Relaxed structures: amorphous SiO2/HfO2 with an oxide layer of 50% Ga and 50% Pr

Each slab has the added oxide between SiO2 below and HfO2 above. Learned potentials melted, quenched and relaxed it. DFT then relaxed only its middle, for up to 12 steps.

A slab (Ga4Hf24O108Pr4Si24), relaxed in r2SCAN:
164
Lattice="10.5 0 0 0 10.5 0 0 0 29" pbc="T T F"
O 2.996 5.014 5.037
O 5.366 3.873 5.438
O 5.246 6.572 5.378
Si 4.455 5.193 5.74
O 0.257 4.085 6.002
O 7.318 8.254 5.973
Si 1.819 4.564 6.105
O 7.016 1.911 6.177
O 10.146 8.079 6.327
Si 5.887 7.631 6.463
O 3.101 0.407 6.558
O 2.465 3.141 6.626
Si 5.922 2.995 6.698
O 4.772 8.794 6.715
O 1.563 6.036 6.768
Si 8.675 8.676 6.81
O 8.685 10.321 6.859
O 2.119 8.527 7.144
Si 8.118 1.306 7.211
Si 0.922 7.451 7.207
Si 3.167 1.871 7.306
O 9.255 2.443 7.322
Si 3.418 9.474 7.291
O 4.248 5.209 7.398
O 4.739 2.2 7.454
Si 10.026 3.853 7.455
O 6.521 4.073 7.789
O 6.17 6.789 7.836
O 9.201 5.213 7.855
O 8.483 7.932 8.236
Si 5.619 5.339 8.308
O 7.323 1.287 8.625
O 0.644 3.569 8.609
O 0.328 7.123 8.701
O 2.486 1.594 8.762
Si 9.276 6.598 8.754
O 3.622 9.763 8.894
Si 1.712 2.832 9.595
O 5.448 5.319 9.852
O 9.449 0.797 9.997
Si 8.035 1.598 10.054
O 8.661 5.995 10.15
O 8.256 3.217 10.273
O 2.675 3.986 10.271
O 1.361 10.072 10.306
Si 2.981 9.896 10.393
O 0.988 2.112 10.838
Si 0.289 0.64 10.919
O 3.753 0.627 11.092
Si 8.44 4.63 11.075
O 7.071 0.961 11.182
Si 5.729 5.811 11.328
O 6.253 7.328 11.509
O 3.237 8.664 11.473
Si 3.355 4.167 11.762
O 4.448 2.986 11.927
O 6.96 4.867 11.893
O 4.302 5.503 12.022
O 9.54 4.602 12.195
O 10.369 0.198 12.384
Si 4.042 1.483 12.422
Si 6.878 0.605 12.747
O 2.233 4.217 12.919
Si 6.381 7.976 13.012
O 7.01 9.476 13.002
Si 3.305 8.396 13.087
O 5.369 0.96 13.201
O 2.765 1.644 13.352
Pr 0.543 5.711 13.485
O 4.828 7.805 13.512
O 7.931 1.454 13.614
O 2.331 7.232 13.621
Ga 9.715 1.008 13.848
O 7.292 7.1 14.008
O 3.258 9.651 14.09
O 0.234 2.433 14.462
Pr 6.979 4.591 14.469
Hf 2.346 2.953 14.773
O 4.12 4.13 15.078
O 9.063 5.12 15.08
O 9.754 10.183 15.197
O 1.289 4.732 15.399
Pr 3.987 6.69 15.684
O 3.644 1.685 15.903
Pr 8.208 8.495 15.856
Hf 3.629 10.072 16.017
Hf 10.108 3.796 16.102
O 5.386 8.789 16.136
O 8.982 1.998 16.33
O 6.536 2.576 16.285
O 6.105 5.643 16.282
Ga 0.118 0.816 16.452
Ga 4.765 3.034 16.453
O 1.695 10.384 16.63
O 2.723 8.278 16.688
O 1.182 2.506 16.765
O 7.31 10.414 16.847
Si 7.567 1.531 17.035
O 9.854 8.138 17.66
O 4.638 0.116 17.901
O 4.604 4.103 17.955
Hf 1.24 8.878 18.028
O 9.832 4.024 18.059
O 7.354 7.366 18.114
O 4.755 7.383 18.208
Hf 5.994 9.107 18.183
O 10.406 0.577 18.322
Hf 6.022 5.696 18.296
O 7.697 1.674 18.643
Hf 0.859 2.737 18.754
O 1.816 7.143 18.893
O 2.585 1.922 19.281
O 1.85 4.324 19.312
O 7.321 4.725 19.29
Hf 8.964 7.681 19.471
O 7.648 9.441 19.462
O 2.487 9.501 19.519
Hf 3.864 0.503 19.718
Hf 8.929 0.482 19.699
Hf 3.669 3.814 19.738
Hf 3.455 7.588 19.75
Ga 8.972 4.255 19.8
O 4.61 5.704 20.116
O 4.976 9.204 20.133
O 9.919 2.42 20.208
O 9.764 5.911 20.161
O 10.122 9.214 20.162
O 4.896 2.221 20.258
O 3.601 0.539 21.843
O 8.852 0.539 21.832
O 3.603 4.017 21.841
O 8.853 4.016 21.833
O 3.615 7.527 21.838
O 8.866 7.527 21.828
O 0.883 0.53 22.038
O 6.13 0.529 22.037
O 0.883 4.023 22.039
O 6.132 4.023 22.037
O 0.893 7.526 22.029
O 6.141 7.527 22.026
Hf 5.014 2.277 22.329
Hf 10.266 2.275 22.322
Hf 5.027 5.775 22.319
Hf 10.279 5.774 22.315
Hf 5.026 9.277 22.321
Hf 10.279 9.276 22.313
Hf 2.356 0.527 23.429
Hf 7.609 0.528 23.421
Hf 2.358 4.022 23.428
Hf 7.609 4.022 23.421
Hf 2.364 7.525 23.422
Hf 7.616 7.526 23.413
O 3.652 2.278 23.81
O 8.903 2.277 23.801
O 1.219 5.779 23.846
O 3.66 5.775 23.792
O 6.471 5.78 23.842
O 8.911 5.775 23.784
O 1.219 9.273 23.845
O 3.66 9.278 23.794
O 6.472 9.274 23.843
O 8.911 9.279 23.782
O 1.209 2.275 23.852
O 6.461 2.277 23.85

A slab (Ga4Hf24O108Pr4Si24), relaxed in r2SCAN:
164
Lattice="10.5 0 0 0 10.5 0 0 0 29" pbc="T T F"
O 10.183 8.895 5.151
O 0.717 1.18 5.374
O 9.416 6.224 5.422
O 10.373 3.712 5.5
O 7.665 4.291 5.771
Si 0.645 10.102 5.846
O 4.187 0.811 5.869
O 5.076 3.48 5.914
Si 9.2 7.764 5.917
O 7.568 8.087 5.971
O 2.205 9.547 6.002
O 2.51 2.918 6.051
Si 9.216 4.729 6.076
Si 0.905 2.618 6.176
O 4.89 8.663 6.324
Si 3.995 2.358 6.443
Si 6.223 4.49 6.519
O 5.842 6.102 6.481
Si 3.746 9.859 6.542
Si 6.169 7.696 6.779
O 10.27 10.38 7.179
O 9.73 7.758 7.452
O 9.373 4.705 7.706
O 0.59 2.769 7.796
O 6.368 3.982 8.047
O 4.166 2.169 8.063
Si 9.988 9.17 8.193
O 3.679 10.112 8.162
O 6.127 0.39 8.344
O 6.428 7.874 8.403
Si 10.389 3.931 8.718
Si 4.596 0.791 8.825
O 0.977 9.071 8.813
O 8.571 9.499 8.87
Si 7.405 4.263 9.336
Si 7.184 10.156 9.388
O 0.879 4.83 9.617
O 9.004 3.651 9.673
O 7.42 5.846 9.766
Si 6.509 7.408 10.064
O 7.715 0.936 10.227
O 4.449 0.714 10.378
Si 0.969 8.879 10.444
O 6.507 9.084 10.393
O 5.038 6.778 10.455
O 0.561 7.302 10.643
O 6.818 3.451 10.672
Si 1.161 5.814 10.918
O 2.476 9.03 11.052
O 10.453 9.898 11.148
O 2.748 5.847 11.165
Si 7.302 2.003 11.338
Si 4.187 6.301 11.726
O 7.261 7.276 11.703
Si 4.546 1.099 11.926
O 3.47 2.277 12.034
O 0.87 2.045 12.085
Ga 10.018 0.863 12.181
O 6.063 1.49 12.235
O 8.62 2.146 12.248
Pr 8.49 5.164 12.171
O 0.364 5.322 12.224
Si 3.131 8.978 12.502
O 4.848 5.184 12.662
O 3.968 7.603 12.753
O 4.092 10.264 12.78
Si 2.146 2.439 12.926
Si 7.474 7.977 13.186
O 8.952 7.35 13.512
O 7.411 9.607 13.454
O 2.199 3.9 13.625
O 2.056 8.963 13.741
O 9.773 0.016 13.829
O 6.952 4.374 13.843
O 9.521 4.1 14.034
Si 5.329 4.405 14.028
O 4.875 2.896 14.23
Ga 0.692 4.762 14.183
O 6.454 7.329 14.23
O 2.289 1.486 14.273
Si 8.283 0.04 14.495
Ga 8.114 3.235 14.796
Ga 2.459 10.337 14.926
O 7.745 1.468 14.959
Pr 10.398 8.267 14.97
O 1.026 6.287 15.298
O 4.629 5.172 15.374
Pr 4.639 7.579 15.408
Pr 3.295 3.036 15.773
O 8.466 9.685 15.936
O 3.893 9.9 15.933
O 1 10.142 16.011
O 1.062 3.886 16.064
O 8.042 4.005 16.434
Hf 1.062 5.391 17.215
O 5.642 8.605 17.312
O 9.701 6.721 17.418
O 5.169 3.205 17.491
O 3.095 6.63 17.496
O 2.859 1.396 17.588
O 9.69 1.428 17.64
Hf 8.225 0.006 17.796
Hf 1.047 0.333 17.813
O 6.309 0.751 17.822
O 6.317 6.045 17.786
Hf 8.227 5.201 17.852
Hf 4.482 10.206 17.889
O 2.593 4.209 18.132
Hf 4.549 5.056 18.09
O 2.436 9.458 18.404
O 10.182 4.381 18.463
O 10.173 9.512 18.453
O 7.842 8.92 18.993
Hf 6.168 2.424 19.115
Hf 6.212 7.716 19.077
Hf 9.589 2.646 19.244
O 7.771 3.707 19.163
Hf 2.896 7.726 19.227
Hf 9.667 7.745 19.203
Hf 2.999 2.591 19.271
O 4.597 8.952 19.548
O 4.479 1.181 19.642
O 1.044 1.671 19.591
O 1.037 6.832 19.567
O 8.056 1.226 19.667
O 4.511 6.425 19.687
O 8.072 6.498 19.681
O 4.623 3.806 19.759
O 2.773 2.433 21.337
O 6.272 2.431 21.337
O 9.778 2.435 21.338
O 2.771 7.683 21.335
O 6.276 7.679 21.333
O 9.783 7.685 21.336
O 2.769 5.155 21.533
O 6.271 5.153 21.53
O 9.773 5.156 21.53
O 2.774 10.406 21.536
O 6.273 10.403 21.53
O 9.775 10.406 21.535
Hf 1.024 1.021 21.823
Hf 4.522 1.019 21.822
Hf 8.022 1.018 21.822
Hf 1.022 6.272 21.819
Hf 4.52 6.267 21.815
Hf 8.021 6.268 21.817
Hf 2.769 3.683 22.922
Hf 6.269 3.681 22.922
Hf 9.772 3.685 22.922
Hf 2.773 8.931 22.922
Hf 6.273 8.929 22.92
Hf 9.775 8.934 22.924
O 1.022 2.391 23.295
O 4.521 2.386 23.295
O 8.018 2.386 23.293
O 1.018 4.833 23.348
O 4.521 4.827 23.343
O 8.021 4.829 23.344
O 1.022 7.639 23.296
O 4.524 7.634 23.288
O 8.023 7.636 23.289
O 4.524 10.076 23.347
O 8.021 10.078 23.348
O 1.025 10.081 23.352

A slab (Ga4Hf24O108Pr4Si24), relaxed in r2SCAN:
164
Lattice="10.5 0 0 0 10.5 0 0 0 29" pbc="T T F"
O 1.71 0.561 5.193
O 2.025 3.406 5.321
O 8.828 3.955 5.632
O 2.77 6.049 5.583
O 9.518 6.581 5.573
O 4.935 7.755 5.696
O 2.35 8.626 5.701
O 10.242 9.147 5.667
Si 1.447 2 5.914
O 10.325 1.927 6.037
Si 1.227 9.735 6.036
O 7.623 1.511 6.142
Si 3.375 7.465 6.151
O 7.717 8.217 6.247
Si 2.111 4.739 6.297
Si 8.882 2.516 6.409
Si 9.522 5.212 6.415
Si 9.323 7.994 6.355
Si 6.15 8.318 6.667
O 0.576 4.932 6.795
O 5.924 9.937 6.76
Si 6.875 0.625 7.308
O 2.175 1.933 7.371
O 3.033 4.495 7.592
O 1.116 10.161 7.626
O 8.635 5.38 7.783
O 3.365 7.484 7.777
O 9.944 7.774 7.861
O 8.842 2.826 8.006
O 5.944 7.46 8.047
O 8.086 10.448 8.153
O 5.98 1.523 8.3
Si 1.67 0.915 8.524
Si 8.258 4.146 8.758
Si 4.543 7.228 8.866
O 6.67 3.954 8.982
O 0.195 1.21 9.243
Si 3.348 4.554 9.16
Si 9.246 0.341 9.409
Si 5.697 2.715 9.359
O 4.15 3.187 9.418
O 2.955 0.434 9.468
O 4.356 5.791 9.534
Si 9.846 7.826 9.473
O 4.287 8.484 9.856
O 9.779 9.385 9.895
O 1.99 4.699 10.027
O 9.057 4.242 10.117
O 0.582 6.98 10.11
O 8.495 7.151 10.086
Si 3.532 9.772 10.48
O 8.423 1.076 10.626
O 6.043 2.272 10.837
Si 1.255 5.786 11.005
O 2.346 9.37 11.428
O 6.383 7.643 11.537
O 4.916 10.129 11.534
Si 7.924 7.104 11.597
Si 9.156 4.43 11.699
O 0.145 5.025 11.942
O 2.349 6.365 12.015
O 8.066 5.57 12.149
Ga 5.303 1.486 12.229
Si 8.304 1.51 12.224
O 8.983 2.984 12.4
Si 5.571 8.766 12.402
O 8.777 8.087 12.576
Ga 2.489 8.037 12.657
O 3.689 1.927 12.903
O 9.048 0.251 12.957
O 6.905 1.571 13.149
O 4.342 8.056 13.16
O 6.707 9.411 13.368
Si 8.37 9.373 13.504
O 1.152 8.667 13.753
Si 3.474 1.355 14.43
O 6.306 4.107 14.362
O 3.549 10.238 14.515
Ga 1.627 10.12 14.714
O 1.82 1.503 14.833
Pr 3.704 4.556 14.875
O 8.86 9.19 15.019
O 2.464 6.462 15.106
O 4.614 2.131 15.25
O 8.776 2.475 15.408
Ga 7.001 5.42 15.434
Hf 6.765 2.489 15.486
O 8.321 6.63 15.456
Pr 0.254 7.243 15.567
Pr 4.027 8.099 15.723
O 5.281 6.085 15.793
O 1.329 4.091 16.186
Hf 0.007 2.656 16.332
O 6.053 9.236 16.33
O 1.587 9.278 16.332
Hf 7.859 8.375 16.651
O 6.847 4.104 16.914
O 6.618 1.395 17.224
O 3.834 4.147 17.171
O 0.658 1.186 17.547
O 0.581 6.209 17.641
O 9.682 8.281 17.605
O 6.905 6.826 17.742
O 3.815 9.155 17.828
O 3.723 1.127 17.853
Hf 2.138 5.027 17.938
Hf 5.39 5.333 17.921
O 3.652 6.542 17.874
Hf 2.133 10.336 18.032
O 9.763 3.285 18.09
Hf 5.573 10.298 18.103
O 7.467 9.393 18.466
Pr 7.4 2.618 19.035
O 2.009 3.498 19.218
Hf 0.147 7.398 19.18
O 5.322 3.782 19.259
O 1.728 8.796 19.277
Hf 0.301 2.149 19.407
Hf 3.848 2.436 19.36
Hf 3.606 7.799 19.448
Hf 7.034 7.745 19.525
O 5.333 8.909 19.704
O 1.986 0.985 19.847
O 5.474 1.146 19.805
O 1.97 6.28 19.83
O 5.424 6.372 19.826
O 9.11 1.233 19.89
O 8.892 6.668 19.878
O 0.21 2.312 21.517
O 3.716 2.308 21.522
O 7.216 2.315 21.528
O 0.215 7.558 21.513
O 3.725 7.556 21.518
O 7.231 7.563 21.522
O 0.22 5.029 21.714
O 3.721 5.029 21.718
O 7.22 5.035 21.725
O 0.218 10.284 21.707
O 3.723 10.281 21.71
O 7.221 10.285 21.717
Hf 1.969 0.896 21.995
Hf 5.471 0.899 22.008
Hf 8.969 0.903 22.002
Hf 1.97 6.142 22
Hf 5.471 6.147 22.007
Hf 8.973 6.151 22.004
Hf 0.216 3.559 23.106
Hf 3.717 3.558 23.11
Hf 7.218 3.565 23.114
Hf 0.221 8.812 23.096
Hf 3.722 8.81 23.1
Hf 7.226 8.813 23.106
O 1.961 2.262 23.471
O 5.464 2.265 23.484
O 8.969 2.27 23.48
O 1.968 4.706 23.534
O 5.465 4.708 23.538
O 8.97 4.713 23.535
O 1.97 7.515 23.466
O 5.476 7.516 23.477
O 8.981 7.519 23.479
O 1.972 9.956 23.521
O 5.471 9.956 23.53
O 8.974 9.963 23.528

A slab (Ga4Hf24O108Pr4Si24), relaxed in r2SCAN:
164
Lattice="10.5 0 0 0 10.5 0 0 0 29" pbc="T T F"
O 8.546 9.016 5.112
O 9.991 1.163 5.309
O 8.214 6.169 5.342
O 1.482 3.083 5.738
O 9.409 3.753 5.755
O 6.736 4.058 5.938
Si 7.879 7.685 5.876
Si 9.007 10.452 5.864
O 2.165 5.665 6.021
O 6.249 7.796 6.031
O 7.59 0.715 6.081
Si 10.462 2.546 6.098
Si 8.198 4.75 6.185
O 3.49 7.952 6.325
O 4.088 3.887 6.358
Si 2.477 4.132 6.506
O 5.176 10.099 6.547
Si 4.969 8.501 6.769
Si 2.273 7.023 6.919
Si 5.566 3.624 6.987
O 0.841 7.789 6.969
Si 6.334 0.602 7.099
O 9.816 9.944 7.189
O 5.664 2.043 7.299
O 8.616 7.689 7.314
O 10.492 2.224 7.681
Si 10.016 8.405 7.69
O 8.33 4.993 7.802
O 2.137 4.033 8.091
O 5.89 4.426 8.386
O 2.608 6.528 8.444
O 4.992 8.235 8.358
O 6.987 0.029 8.464
Si 9.793 1.791 9.025
Si 7.31 4.896 9.066
Si 2.429 5.149 9.246
O 8.21 2.031 9.257
O 10.259 8.441 9.301
O 6.915 6.493 9.393
Si 5.651 7.452 9.585
O 10.458 0.533 9.709
O 0.984 5.238 9.998
O 9.982 3.03 10.283
O 3.568 4.932 10.349
Si 10.246 9.598 10.419
O 7.612 4.239 10.49
Si 8.278 2.78 10.705
Si 0.479 4.141 11.023
O 5.023 7.341 11.008
O 8.88 9.606 11.321
O 1.01 9.484 11.463
O 1.662 3.23 11.573
O 10.01 4.866 12.035
O 8.086 2.092 12.075
Pr 4.341 5.446 12.343
O 9.491 7.481 12.533
Si 8.961 8.973 12.819
O 1.743 1.053 13.025
Si 2.097 2.641 13.033
Si 1.132 10.068 12.977
Si 9.43 5.953 13.075
O 3.613 3.178 13.252
O 7.935 5.569 13.39
O 10.102 9.903 13.592
O 2.389 6.505 13.652
O 7.544 9.057 13.666
O 2.169 9.202 13.894
O 1.193 3.376 14.126
O 6.218 3.674 14.102
O 5.16 1.144 14.238
Pr 7.406 1.619 14.21
O 10.428 5.897 14.34
Ga 1.7 5 14.735
Si 2.279 7.778 14.698
O 6.196 6.808 14.874
Ga 7.11 5.058 14.95
Si 7.204 8.143 15.062
Hf 4.56 2.921 15.216
O 3.51 4.915 15.384
O 9.261 2.562 15.518
O 8.668 7.793 15.549
O 3.715 7.875 15.462
Pr 4.301 10.255 15.832
O 1.14 7.732 15.869
Ga 10.001 6.69 16.018
O 3.109 1.769 16.05
Ga 4.625 6.316 16.068
O 6.41 9.032 16.143
O 8.585 5.059 16.21
Si 9.686 3.846 16.335
O 0.655 4.767 16.326
O 5.794 4.744 16.439
O 5.959 1.913 16.462
Pr 1.249 1.466 17.611
O 5.082 6.922 17.818
O 10.074 3.434 17.883
O 10.303 6.77 17.91
O 2.606 9.953 17.883
O 10.446 10.019 17.913
O 5.188 10.248 18.092
O 2.37 3.482 18.171
O 2.382 6.684 18.165
O 7.612 6.84 18.173
O 7.746 10.28 18.174
Hf 6.521 1.422 18.288
O 7.441 3.298 18.288
Hf 6.534 5.128 18.304
Hf 1.151 8.468 18.309
Hf 6.46 8.595 18.367
Hf 1.134 5.056 18.455
O 4.892 4.891 19.433
O 4.944 1.8 19.455
O 10.181 1.558 19.614
Hf 3.809 6.775 19.581
Hf 3.753 10.245 19.572
Hf 9.205 10.277 19.591
Hf 3.599 3.248 19.703
Hf 8.983 3.2 19.673
Hf 9.037 6.793 19.662
O 4.987 8.47 19.824
O 10.203 5.021 19.864
O 10.288 8.44 19.865
O 2.497 1.43 20.019
O 2.449 8.536 20.026
O 7.701 1.507 20.121
O 7.677 5.091 20.105
O 7.718 8.529 20.074
O 2.436 5.076 20.151
O 3.604 6.769 21.75
O 3.603 10.266 21.75
O 3.602 3.27 21.751
O 8.852 3.271 21.758
O 8.855 6.767 21.757
O 8.855 10.268 21.758
O 1.074 3.273 21.946
O 6.326 3.274 21.95
O 1.076 6.772 21.948
O 1.075 10.273 21.949
O 6.327 10.275 21.949
O 6.328 6.774 21.951
Hf 2.189 1.524 22.234
Hf 7.441 1.524 22.241
Hf 2.191 5.023 22.234
Hf 7.442 5.024 22.243
Hf 2.192 8.523 22.235
Hf 7.443 8.524 22.242
Hf 4.855 3.273 23.335
Hf 10.107 3.272 23.34
Hf 4.855 6.773 23.336
Hf 10.107 6.772 23.34
Hf 4.854 10.272 23.335
Hf 10.107 10.273 23.341
O 3.56 1.521 23.705
O 8.811 1.524 23.714
O 3.562 5.024 23.706
O 8.812 5.024 23.716
O 3.561 8.521 23.707
O 8.813 8.52 23.715
O 0.753 1.524 23.762
O 6.001 1.523 23.763
O 0.755 5.022 23.761
O 6.001 5.023 23.763
O 0.753 8.524 23.761
O 6.001 8.525 23.762

A slab (Ga4Hf24O108Pr4Si24), relaxed in r2SCAN:
164
Lattice="10.5 0 0 0 10.5 0 0 0 29" pbc="T T F"
O 1.194 2.421 5.12
O 9.444 0.815 5.479
O 3.773 2.955 5.545
O 1.853 4.984 5.503
O 1.628 7.661 5.598
Si 2.246 3.444 5.838
O 3.962 6.274 5.824
O 5.391 8.342 5.754
O 7.312 9.922 5.779
O 5.031 0.62 5.894
Si 0.433 1.247 5.942
O 1.341 10.381 5.899
O 9.752 8.802 6.068
Si 2.404 6.354 6.193
O 6.418 5.698 6.325
Si 0.856 8.887 6.336
Si 8.786 10.09 6.331
Si 5.823 9.786 6.367
Si 4.861 2.137 6.452
O 6.269 3.005 6.464
Si 5.295 6.881 6.467
Si 6.443 4.4 7.317
O 0.125 1.775 7.445
O 2.088 3.343 7.437
O 2.34 6.485 7.822
O 1.108 8.76 7.934
O 8.699 10.322 7.947
O 4.353 1.982 8.003
O 5.719 9.681 7.996
O 5.27 7.155 8.069
O 5.158 4.375 8.312
O 7.704 4.504 8.348
Si 0.986 2.712 8.425
Si 1.553 7.498 8.835
Si 5.941 8.342 8.925
O 0.121 3.906 9.072
O 7.55 8.257 9.12
Si 4.715 2.997 9.197
Si 8.427 9.648 9.366
O 0.418 6.622 9.55
O 1.372 1.733 9.611
Si 7.902 4.433 9.975
O 2.479 8.167 10.001
O 7.543 0.275 10.149
O 5.902 2.347 10.065
Si 0.166 5.126 10.086
O 9.667 9.215 10.224
O 3.497 2.916 10.288
O 5.383 8.543 10.41
O 8.244 2.93 10.522
O 9.141 5.328 10.559
O 6.662 5.197 10.693
Si 7.196 1.703 10.78
Si 2.442 1.752 10.799
O 2.782 0.205 11.024
O 1.236 4.82 11.233
Si 2.449 9.112 11.355
Pr 9.591 7.942 12.012
Si 5.231 8.444 12.015
O 1.711 2.296 12.189
Si 6.611 5.715 12.236
O 1.138 8.826 12.198
O 3.718 8.808 12.324
O 7.065 1.386 12.38
O 5.429 6.881 12.451
Si 1.475 3.922 12.568
O 7.866 6.5 12.891
O 6.24 9.378 12.9
O 6.162 4.539 13.21
O 2.866 4.273 13.257
O 8.777 9.835 13.26
Si 7.31 0.065 13.371
O 4.155 1.544 13.544
O 0.194 4.157 13.498
Hf 2.479 1.149 14.295
O 2.833 7.121 14.335
Pr 5.655 2.844 14.656
Ga 3.045 5.354 14.69
O 1.927 9.764 14.68
O 7.256 0.702 14.865
O 0.548 1.806 14.981
Pr 6.241 6.433 15.027
Ga 0.266 3.619 15.249
O 0.404 7.838 15.228
Si 2.036 8.204 15.201
Pr 9.915 10.184 15.322
O 4.567 4.915 15.514
O 7.116 4.523 15.79
O 1.773 4.622 15.864
O 8.384 7.699 15.955
O 3.176 1.578 16.079
O 9.653 4.739 16.234
Ga 9.902 6.586 16.204
O 2.696 8.237 16.668
O 5.983 7.019 17.403
O 8.937 2.493 17.518
Hf 7.92 4.253 17.479
O 8.932 9.969 17.485
O 6.371 2.619 17.637
O 1.048 10.29 17.573
O 0.976 2.856 17.716
O 0.658 6.439 17.733
O 6.392 9.872 17.75
Hf 2.324 1.331 17.843
Hf 7.705 8.18 17.823
Hf 2.038 4.644 17.858
O 8.405 6.206 18.02
Hf 7.673 1.004 18.081
Ga 2.361 7.727 18.343
O 3.433 3.305 18.407
O 3.315 6.048 18.506
O 3.976 0.889 18.942
Hf 5.171 6.541 19.126
Hf 5.137 2.781 19.207
O 3.928 8.318 19.226
Hf 10.39 9.88 19.174
Hf 10.198 2.73 19.286
O 9.179 8.182 19.295
Hf 5.145 9.829 19.315
O 9.021 4.351 19.444
Hf 9.954 6.221 19.369
O 6.026 4.649 19.486
O 9.082 0.994 19.564
O 1.046 4.647 19.694
O 6.47 8.098 19.742
O 1.196 8.207 19.698
O 6.423 1.121 19.758
O 1.178 1.16 19.757
O 5.242 2.876 21.381
O 10.492 2.878 21.379
O 5.24 6.379 21.38
O 10.49 6.379 21.378
O 5.24 9.877 21.378
O 10.491 9.88 21.378
O 2.52 2.87 21.575
O 7.769 2.872 21.576
O 2.519 6.369 21.575
O 7.769 6.37 21.577
O 2.519 9.87 21.575
O 7.769 9.87 21.574
Hf 1.406 1.121 21.864
Hf 6.656 1.12 21.863
Hf 1.407 4.62 21.863
Hf 6.656 4.622 21.864
Hf 1.407 8.121 21.861
Hf 6.656 8.121 21.863
Hf 3.992 2.87 22.965
Hf 9.243 2.871 22.965
Hf 3.991 6.37 22.964
Hf 9.243 6.371 22.963
Hf 3.992 9.869 22.963
Hf 9.242 9.87 22.964
O 0.038 1.125 23.337
O 5.288 1.122 23.335
O 0.038 4.626 23.334
O 5.287 4.625 23.336
O 0.038 8.126 23.334
O 5.287 8.125 23.336
O 2.847 1.119 23.389
O 8.097 1.121 23.388
O 2.846 4.619 23.39
O 8.097 4.62 23.392
O 2.847 8.119 23.387
O 8.098 8.12 23.389

A slab (Ga4Hf24O108Pr4Si24), relaxed in r2SCAN:
164
Lattice="10.5 0 0 0 10.5 0 0 0 29" pbc="T T F"
O 4.05 3.231 5.185
O 6.595 4.036 5.258
O 1.349 4.02 5.437
O 7.47 6.649 5.448
O 6.12 1.372 5.595
O 5.039 7.69 5.603
O 3.249 5.728 5.668
Si 5.555 2.891 5.77
O 6.96 9.418 5.805
Si 2.902 4.169 5.918
O 9.084 4.483 5.856
Si 7.578 5.099 6.022
Si 6.583 7.89 6.084
O 8.576 0.774 6.276
Si 0.034 3.964 6.422
Si 3.808 7.034 6.432
Si 7.029 0.372 6.531
O 2.605 8.134 6.542
O 0.008 2.388 6.81
O 0.534 10.145 6.774
Si 9.966 0.881 7.086
O 5.448 2.96 7.376
Si 1.488 8.949 7.427
O 2.979 3.756 7.509
O 0.316 5.029 7.613
O 6.995 5.216 7.557
O 6.71 7.757 7.709
O 4.504 6.445 7.806
O 0.514 7.755 7.983
O 6.599 0.377 8.155
Si 4.164 3.02 8.333
Si 6.077 6.374 8.275
O 2.411 9.719 8.513
O 9.461 0.794 8.616
Si 0.559 6.25 8.624
O 3.743 1.508 8.741
O 2.069 5.928 9.197
Si 2.654 0.469 9.509
O 4.135 3.985 9.616
Si 6.962 0.669 9.864
O 6.112 6.093 9.854
O 10.07 6.35 9.879
O 1.115 0.861 10.079
Si 9.957 1.225 10.052
Si 2.928 4.943 10.157
O 10.01 2.818 10.321
O 6.257 2.036 10.504
O 4.584 8.019 10.517
O 6.177 9.96 10.577
O 8.486 0.682 10.661
O 3.508 10.467 10.788
O 1.861 3.994 10.942
Si 5.11 6.589 11.044
O 3.731 5.787 11.247
Si 4.748 9.478 11.161
Si 0.386 3.576 11.446
Si 10.06 6.45 11.494
O 9.979 4.859 11.924
O 8.813 7.301 11.967
Si 6.054 2.498 12.102
O 0.956 6.999 12.163
O 5.944 6.415 12.434
O 7.299 3.4 12.638
O 4.809 3.519 12.558
O 4.725 9.231 12.743
O 0.581 2.71 12.773
O 5.79 1.163 13.002
Ga 7.5 7.136 13.167
Ga 6.062 4.628 13.664
Si 1.581 6.846 13.669
O 3.215 6.814 13.715
Pr 2.653 3.084 13.973
Pr 9.24 3.707 14.117
O 7.72 5.552 14.214
O 1.053 5.431 14.295
Hf 4.996 10.419 14.27
O 1.279 8.162 14.572
O 7.524 8.08 14.695
O 3.438 0.954 15.023
O 5.936 3.257 15.069
O 5.147 5.731 15.084
Si 4.065 6.949 15.099
O 4.707 8.451 15.381
O 8.602 1.982 15.46
O 0.712 2.862 15.48
O 10.495 10.172 15.529
O 6.163 0.129 15.921
Si 0.499 8.698 15.898
O 3.2 3.987 16
Hf 8.13 6.725 16.029
O 9.974 7.468 16.201
O 9.104 4.838 16.331
O 3.07 6.712 16.385
Hf 10.299 1.39 16.473
Ga 7.352 1.338 16.602
Hf 5.145 3.971 16.589
Pr 1.119 5.015 16.607
Ga 3.225 0.955 16.902
Hf 5.684 9.088 17.238
O 1.415 8.871 17.276
O 6.652 5.386 17.363
O 8.711 0.409 17.535
O 7.289 7.913 17.454
O 1.506 0.976 17.574
O 4.322 2.25 17.644
O 6.819 2.765 17.698
O 3.795 9.844 17.76
O 9.992 3.055 18.132
Hf 8.261 4.191 18.1
Hf 2.939 7.783 18.153
O 4.959 7.47 18.523
O 8.948 6.186 18.595
O 1.538 6.402 18.551
O 6.383 10.277 18.629
Hf 6.817 6.711 19.124
Hf 1.228 10.159 19.222
O 10.181 8.77 19.421
Hf 8.421 10.154 19.387
Pr 5.335 1.552 19.598
O 10.146 0.835 19.682
Hf 10.445 6.701 19.756
O 7.317 4.842 19.908
O 2.338 8.578 19.944
O 2.069 1.494 20.041
Hf 0.31 2.713 19.964
O 7.591 8.305 20.046
O 7.604 1.382 20.101
O 0.433 4.714 20.119
O 3.842 3.096 21.64
O 9.091 3.098 21.635
O 3.839 6.594 21.634
O 9.089 6.596 21.628
O 3.844 10.1 21.639
O 9.093 10.101 21.633
O 1.311 3.097 21.834
O 6.561 3.095 21.832
O 1.308 6.597 21.823
O 6.559 6.596 21.822
O 1.314 10.099 21.833
O 6.561 10.095 21.83
Hf 2.428 1.349 22.124
Hf 7.677 1.346 22.117
Hf 2.425 4.849 22.118
Hf 7.675 4.846 22.111
Hf 2.425 8.346 22.115
Hf 7.675 8.346 22.11
Hf 5.089 3.095 23.225
Hf 10.336 3.097 23.223
Hf 5.088 6.594 23.218
Hf 10.336 6.596 23.215
Hf 5.09 10.094 23.224
Hf 10.339 10.096 23.221
O 0.982 1.347 23.647
O 3.791 1.349 23.604
O 6.234 1.343 23.644
O 9.04 1.349 23.595
O 0.981 4.849 23.641
O 3.79 4.849 23.595
O 6.233 4.847 23.639
O 9.038 4.852 23.591
O 0.983 8.344 23.64
O 3.791 8.345 23.59
O 6.235 8.342 23.64
O 9.04 8.348 23.585
